Relaxed crystal structures

ScSb3Te6 (R-3m), relaxed in r2SCAN+rVV10:
{"group": "R-3m", "cell": {"a": 8.486, "c": 31.159}, "sites": [["Sc", "6c", 0, 0, 0.3897], ["Sb", "18h", 0.166, 0.834, 0.9348], ["Te", "3a", 0, 0, 0], ["Te", "6c", 0, 0, 0.2133], ["Te", "9e", 0.5, 0, 0], ["Te", "18h", 0.1575, 0.8425, 0.5524]]}

ScSbSe (P4/nmm), relaxed in r2SCAN+rVV10:
{"group": "P4/nmm", "origin": 2, "cell": {"a": 3.836, "c": 9.761}, "sites": [["Sc", "2c", 0.25, 0.25, 0.1313], ["Sb", "2c", 0.25, 0.25, 0.4407], ["Se", "2c", 0.25, 0.25, 0.8531]]}

Sc2SbP (P63/mmc), relaxed in r2SCAN+rVV10:
{"group": "P6_3/mmc", "cell": {"a": 3.906, "c": 13.204}, "sites": [["Sc", "4f", "1/3", "2/3", 0.6094], ["Sb", "2c", "1/3", "2/3", 0.25], ["P", "2a", 0, 0, 0]]}

ScSb (P63/mmc), relaxed in r2SCAN+rVV10:
{"group": "P6_3/mmc", "cell": {"a": 4.141, "c": 13.689}, "sites": [["Sc", "4f", "1/3", "2/3", 0.6225], ["Sb", "2c", "1/3", "2/3", 0.25], ["Sb", "2a", 0, 0, 0]]}

In3SbTe3 (I4132), relaxed in r2SCAN+rVV10:
{"group": "I4_132", "cell": {"a": 12.006}, "sites": [["In", "24g", 0.125, 0.1237, 0.3737], ["Sb", "8a", 0.125, 0.125, 0.125], ["Te", "24h", 0.125, 0.3736, 0.8764]]}
